Relaxed structures from a DFT study of the gas-phase silylation Nb(CH3O)5 + SiH4 → Nb(CH3O)4(SiH3) + CH3OH

They can include metastable forms and fragments. Learned potentials proposed many of the starting structures.

The products' complex (5 C, 19 H, 1 Nb, 5 O and 1 Si atoms, singlet), relaxed in ωB97X-D3(BJ):
31
pbc="F F F"
Nb 0.143 0.613 -0.008
C -2.424 1.344 1.757
H -3.25 1.996 1.425
H -2.838 0.354 2.02
H -1.972 1.777 2.665
O -1.474 1.236 0.739
C 0.059 0.418 -3.064
H 1.006 -0.147 -3.01
H 0.136 1.174 -3.865
H -0.748 -0.287 -3.33
O -0.205 1.056 -1.843
C 2.599 2.205 0.85
H 3.189 1.407 0.368
H 2.917 2.307 1.901
H 2.792 3.158 0.329
O 1.223 1.91 0.801
C 2.427 -1.593 -0.304
H 1.814 -2.496 -0.135
H 3.077 -1.775 -1.177
H 3.064 -1.443 0.584
O 1.62 -0.475 -0.537
C -2.54 -0.987 -1.111
H -2.934 -1.829 -1.701
H -2.56 -0.068 -1.71
H -3.154 -0.837 -0.21
O -1.171 -1.227 -0.768
Si 0.106 -1.12 2.034
H -0.437 -2.461 1.571
H -1.112 -1.933 -0.107
H 1.426 -1.484 2.638
H -0.777 -0.792 3.199
